Relaxed structures from a DFT study of the reaction O-H* + Hf(NEtMe)4 → O-Hf(NEtMe)3* + HNEtMe (first ligand exchange) on α-cristobalite SiO2(101) with 4.9 single silanols per nm²

They can include metastable forms and reference structures, such as a clean host or a free molecule. Learned potentials proposed many of the starting structures, and made any amorphous part.

A slab (C9H39HfN3O64Si32), relaxed in r2SCAN+rVV10 with the first 40 atoms held:
148
Lattice="12.8567 0 0 -2.0524 12.6918 0 0 0 27.5" pbc="T T F"
H 7.08 2.814 6
H 3.353 5.987 6
H -0.375 9.16 6
H 8.755 12.333 6
H 1.73 0.184 6.474
H 10.859 3.357 6.474
H 7.132 6.53 6.474
H 3.405 9.703 6.474
O 5.86 1.102 7.332
O 2.133 4.275 7.332
O 11.262 7.448 7.332
O 7.535 10.621 7.332
Si 6.589 2.542 7.355
Si 2.862 5.715 7.355
Si -0.866 8.888 7.355
Si 8.264 12.061 7.355
Si 2.254 0.295 7.843
O 9.267 0.518 7.773
Si 11.383 3.467 7.843
O 5.539 3.691 7.773
Si 7.656 6.64 7.843
O 1.812 6.864 7.773
Si 3.929 9.813 7.843
O 10.941 10.037 7.773
O 0 2.816 7.898
O 9.129 5.989 7.898
O 5.402 9.162 7.898
O 1.675 12.335 7.898
Si 5.232 0.017 8.345
O 2.383 1.84 8.29
Si 1.505 3.19 8.345
O 11.512 5.013 8.29
Si 10.634 6.363 8.345
O 7.785 8.186 8.29
Si 6.907 9.536 8.345
O 4.058 11.358 8.29
O 7.806 2.577 8.414
O 4.078 5.75 8.414
O 0.351 8.923 8.414
O 9.481 12.096 8.414
Si 9.106 1.72 8.852
O 10.407 2.676 8.864
Si 5.379 4.893 8.852
O 6.68 5.85 8.863
Si 1.65 8.063 8.851
O 2.952 9.02 8.863
Si 10.781 11.238 8.853
O -0.776 12.196 8.863
O 5.22 0.687 9.811
O 1.529 3.817 9.831
O 10.657 7.001 9.825
O 6.912 10.18 9.828
O 1.46 7.457 10.336
O 8.927 1.144 10.353
O 5.202 4.319 10.351
O 10.592 10.664 10.35
O 9.21 5.326 11.238
O 5.477 8.504 11.244
O 1.733 11.701 11.211
Si 4.547 0.434 11.255
O 0.079 2.153 11.258
Si 0.865 3.572 11.277
Si 9.989 6.746 11.265
Si 6.263 9.917 11.277
O -0.156 4.783 11.601
O 8.962 7.944 11.604
O 3.552 1.637 11.651
O 5.235 11.106 11.66
Si 9.411 1.35 11.886
Si 5.674 4.532 11.885
Si 1.939 7.687 11.866
Si 11.088 10.851 11.883
O 10.875 0.735 12.146
O 7.143 3.912 12.144
O 3.409 7.065 12.119
O -0.299 10.237 12.109
O 2.071 9.254 12.197
O 5.758 0.463 12.333
O 9.519 2.912 12.274
O 5.803 6.097 12.262
O -1.662 12.414 12.28
Si 12.426 1.106 12.392
O 2.007 3.595 12.418
Si 8.689 4.292 12.38
O 11.148 6.768 12.395
Si 4.947 7.46 12.374
O 7.431 9.94 12.395
Si 1.253 10.642 12.359
Si -0.38 5.911 12.743
Si 8.753 9.074 12.747
Si 5.007 12.296 12.724
O 8.351 0.564 12.828
Si 3.346 2.764 12.812
O 4.618 3.769 12.835
O 0.886 6.914 12.826
O 10.029 10.06 12.82
O 8.916 4.978 13.843
O 5.141 8.142 13.843
O 1.573 11.287 13.779
O -0.215 1.779 13.862
H 0.683 1.734 14.22
H 6.145 1.818 14.193
H 9.825 4.942 14.175
O -0.725 5.199 14.169
H 6.044 8.146 14.189
O 8.41 8.365 14.174
O 4.609 11.686 14.201
O 3.052 2.122 14.256
H -0.31 4.348 14.349
H 8.77 7.485 14.327
H 4.891 10.793 14.442
H 3.772 1.761 14.871
H -0.291 12.641 15.043
H -1.065 10.276 15.121
C 6.121 1.912 15.277
H 10.448 11.413 15.291
H 5.959 2.976 15.491
Hf 2.447 11.792 15.488
H 7.112 1.641 15.667
H 6.256 10.092 15.831
C -1.503 11.035 15.772
N 5.058 1.092 15.857
C -0.508 12.167 16.006
H 3.605 8.284 16.146
H 1.989 8.987 16.141
N 3.51 10.387 16.498
H 1.079 0.251 16.637
C 2.972 9.042 16.621
N 0.753 11.741 16.603
H 11.057 10.556 16.706
C 5.938 9.828 16.843
H 4.017 3.43 16.872
H 5.745 8.755 16.868
H 2.811 2.166 17.124
H 4.948 11.696 17.234
C 4.846 1.465 17.271
C 4.71 10.626 17.282
C 3.782 2.538 17.456
H 6.781 10.031 17.506
H 5.802 1.803 17.692
H 2.834 8.764 17.677
H 4.557 0.584 17.856
C 0.623 11.369 17.995
H -0.074 10.535 18.146
H 4.508 10.4 18.342
H 1.59 11.06 18.395
H 3.7 2.83 18.506
H 0.259 12.212 18.603

A slab (C9H39HfN3O64Si32), relaxed in r2SCAN+rVV10 with the first 40 atoms held:
148
Lattice="12.8567 0 0 -2.0524 12.6918 0 0 0 27.5" pbc="T T F"
H 7.08 2.814 6
H 3.353 5.987 6
H -0.375 9.16 6
H 8.755 12.333 6
H 1.73 0.184 6.474
H 10.859 3.357 6.474
H 7.132 6.53 6.474
H 3.405 9.703 6.474
O 5.86 1.102 7.332
O 2.133 4.275 7.332
O 11.262 7.448 7.332
O 7.535 10.621 7.332
Si 6.589 2.542 7.355
Si 2.862 5.715 7.355
Si -0.866 8.888 7.355
Si 8.264 12.061 7.355
Si 2.254 0.294 7.843
O 9.266 0.518 7.774
Si 11.383 3.467 7.843
O 5.539 3.691 7.774
Si 7.656 6.64 7.843
O 1.812 6.864 7.774
Si 3.929 9.813 7.843
O 10.942 10.037 7.774
O 0 2.816 7.898
O 9.129 5.989 7.898
O 5.402 9.162 7.898
O 1.675 12.335 7.898
Si 5.232 0.017 8.345
O 2.383 1.84 8.29
Si 1.505 3.19 8.345
O 11.512 5.013 8.29
Si 10.634 6.363 8.345
O 7.785 8.186 8.29
Si 6.907 9.536 8.345
O 4.058 11.358 8.29
O 7.806 2.577 8.414
O 4.078 5.75 8.414
O 0.351 8.923 8.414
O 9.48 12.096 8.414
Si 9.107 1.719 8.853
O 10.407 2.677 8.865
Si 5.378 4.892 8.853
O 6.68 5.85 8.863
Si 1.651 8.063 8.852
O 2.952 9.021 8.863
Si 10.78 11.238 8.852
O -0.776 12.194 8.864
O 5.221 0.68 9.814
O 1.523 3.826 9.826
O 10.657 7.004 9.824
O 6.91 10.188 9.824
O 1.47 7.459 10.339
O 10.58 10.657 10.345
O 8.939 1.144 10.358
O 5.2 4.318 10.352
O 9.202 5.338 11.239
O 5.464 8.519 11.233
O 1.716 11.722 11.232
Si 4.541 0.451 11.259
O 0.074 2.172 11.265
Si 0.859 3.591 11.273
Si 9.984 6.757 11.262
Si 6.253 9.93 11.27
O 3.552 1.665 11.634
O -0.162 4.804 11.594
O 8.958 7.959 11.593
O 5.228 11.123 11.652
Si 9.412 1.36 11.893
Si 5.669 4.537 11.887
Si 1.939 7.702 11.871
Si 11.078 10.855 11.875
O -0.313 10.232 12.098
O 10.877 0.754 12.178
O 7.138 3.923 12.151
O 5.799 6.107 12.247
O 3.407 7.088 12.15
O 2.065 9.271 12.192
O 5.748 0.477 12.344
O 9.514 2.924 12.271
O -1.664 12.42 12.255
Si 12.435 1.116 12.398
O 2.007 3.628 12.407
Si 8.684 4.303 12.381
O 11.139 6.782 12.396
Si 4.953 7.475 12.371
O 7.42 9.951 12.39
Si 1.232 10.65 12.364
Si -0.385 5.929 12.74
Si 8.743 9.085 12.738
Si 4.998 12.307 12.722
O 8.344 0.574 12.831
Si 3.335 2.781 12.806
O 4.615 3.779 12.842
O 0.879 6.933 12.828
O 10.017 10.073 12.821
O 8.917 4.989 13.844
O 5.194 8.16 13.834
O 1.526 11.274 13.798
O -0.167 1.767 13.87
H 6.111 8.15 14.144
H 0.754 1.773 14.173
O 3.02 2.127 14.235
H 9.827 4.954 14.17
O -0.729 5.214 14.165
O 8.392 8.366 14.16
O 4.606 11.676 14.196
H 8.76 7.489 14.312
H 6.253 1.635 14.369
H -0.293 4.378 14.358
H 4.912 10.784 14.41
H 3.748 1.684 14.821
H -1.058 10.388 15.029
H 1.88 0.024 15.292
H 10.519 11.577 15.308
C 6.064 1.775 15.431
Hf 2.43 11.682 15.517
H 5.933 2.854 15.581
N 4.853 1.058 15.848
H 2.08 8.868 15.811
C -1.475 11.083 15.76
H 3.704 8.187 15.946
H 6.965 1.47 15.978
C -0.425 12.108 16.169
C 3.003 8.896 16.402
N 3.548 10.247 16.416
H 5.572 9.684 16.533
H 11.024 10.506 16.614
N 0.805 11.523 16.697
H 1.201 0.114 16.909
H 5.225 11.377 16.886
H 4.329 2.722 17.023
C 4.855 10.355 17.039
C 4.334 1.625 17.108
H 3.296 1.311 17.229
H 2.744 8.535 17.405
H -0.092 10.125 18.022
C 0.642 10.941 18.011
C 5.131 1.211 18.338
H 6.18 1.497 18.252
H 1.593 10.538 18.36
H 5.082 0.126 18.471
C 4.871 10.046 18.533
H 4.583 9.013 18.731
H 0.304 11.693 18.74
H 5.872 10.195 18.941
H 4.181 10.702 19.067
H 4.73 1.677 19.241

A slab (C9H39HfN3O64Si32), relaxed in r2SCAN+rVV10 with the first 40 atoms held:
148
Lattice="12.8567 0 0 -2.0524 12.6918 0 0 0 27.5" pbc="T T F"
H 7.08 2.814 6
H 3.353 5.987 6
H -0.375 9.16 6
H 8.755 12.333 6
H 1.73 0.184 6.474
H 10.859 3.357 6.474
H 7.132 6.53 6.474
H 3.405 9.703 6.474
O 5.86 1.102 7.332
O 2.133 4.275 7.332
O 11.262 7.448 7.332
O 7.535 10.621 7.332
Si 6.589 2.542 7.355
Si 2.862 5.715 7.355
Si -0.866 8.888 7.355
Si 8.264 12.061 7.355
Si 2.254 0.294 7.843
O 9.266 0.518 7.774
Si 11.383 3.467 7.843
O 5.539 3.691 7.774
Si 7.656 6.64 7.843
O 1.812 6.864 7.774
Si 3.929 9.813 7.843
O 10.942 10.037 7.774
O 0 2.816 7.898
O 9.129 5.989 7.898
O 5.402 9.162 7.898
O 1.675 12.335 7.898
Si 5.232 0.017 8.345
O 2.383 1.84 8.29
Si 1.505 3.19 8.345
O 11.512 5.013 8.29
Si 10.634 6.363 8.345
O 7.785 8.186 8.29
Si 6.907 9.536 8.345
O 4.058 11.358 8.29
O 7.806 2.577 8.414
O 4.078 5.75 8.414
O 0.351 8.923 8.414
O 9.48 12.096 8.414
Si 9.099 1.722 8.839
O 10.408 2.668 8.867
Si 5.377 4.891 8.858
O 6.68 5.847 8.863
Si 1.648 8.066 8.861
O 2.957 9.014 8.864
Si 10.78 11.241 8.858
O -0.772 12.191 8.863
O 5.297 0.608 9.839
O 1.568 3.804 9.838
O 10.66 7.01 9.82
O 6.93 10.163 9.829
O 8.82 1.154 10.32
O 5.191 4.325 10.362
O 1.431 7.533 10.373
O 10.577 10.721 10.377
O 0.066 2.128 11.174
O 9.186 5.326 11.191
O 5.47 8.479 11.236
Si 4.589 0.374 11.265
Si 0.905 3.518 11.28
Si 9.985 6.738 11.253
Si 6.246 9.901 11.261
O 1.748 11.652 11.268
O 3.596 1.614 11.512
O -0.106 4.738 11.606
O 8.972 7.942 11.608
O 5.22 11.11 11.58
Si 9.344 1.352 11.829
O 10.808 0.695 11.944
Si 5.631 4.507 11.912
Si 1.885 7.719 11.92
Si 11.03 10.902 11.924
O 3.363 7.107 12.128
O 9.495 2.909 12.238
O 7.124 3.935 12.167
O -0.356 10.302 12.162
Si 12.31 1.145 12.303
Si 8.681 4.302 12.348
O 5.717 6.071 12.318
O 5.73 0.382 12.432
O 11.145 6.71 12.377
Si 4.908 7.466 12.38
O 1.979 9.263 12.374
O 7.398 9.916 12.396
O -1.756 12.46 12.387
O 2.014 3.445 12.454
Si 1.192 10.68 12.456
Si -0.385 5.854 12.742
Si 5.034 12.23 12.735
O 8.319 0.582 12.81
Si 3.37 2.598 12.793
Si 8.725 9.064 12.752
O 9.978 10.08 12.842
O 4.61 3.675 12.851
O 0.855 6.884 12.854
O 12.326 2.003 13.696
O 8.954 5.01 13.796
O 5.086 8.185 13.834
O 1.432 11.394 13.869
O 3.287 1.735 14.122
H 9.876 4.993 14.094
O -0.739 5.094 14.143
H -0.52 4.151 14.154
H 5.99 8.251 14.171
O 8.399 8.331 14.17
H 4.633 10.614 14.233
O 4.912 11.536 14.192
H 8.698 7.42 14.266
H -0.05 1.637 14.446
H 7.693 2.552 14.466
H 1.171 0.396 14.69
H 5.427 2.194 14.816
H 9.963 11.771 15.176
Hf 3.847 0.06 15.277
H -1.451 10.771 15.385
H 2.617 9.924 15.506
C 7.754 2.595 15.554
C 0.934 0.186 15.739
N 5.4 1.821 15.766
H 8.787 2.38 15.831
C 10.861 11.63 15.783
H 7.077 0.566 15.855
H 7.53 3.616 15.865
H 0.358 1.044 16.146
C 6.813 1.577 16.166
H 3.796 3.122 16.16
H 5.091 10.074 16.275
N 2.195 0.079 16.441
H 4.284 8.518 16.522
C 2.927 10.197 16.519
C 4.769 2.881 16.582
H 5.38 3.787 16.611
N 2.881 11.656 16.648
C 4.289 9.568 16.817
H 10.542 11.398 16.799
H 2.186 9.741 17.198
H 6.859 1.606 17.254
H 4.636 2.517 17.601
H 4.53 9.616 17.879
C 3.373 12.072 17.941
C -0.019 12.49 17.852
H -0.36 11.465 18.048
H 5.182 0.427 18.137
H 4.461 11.965 18.05
H 1.294 0.48 18.297
H 0.92 12.629 18.382
H 2.912 11.481 18.75
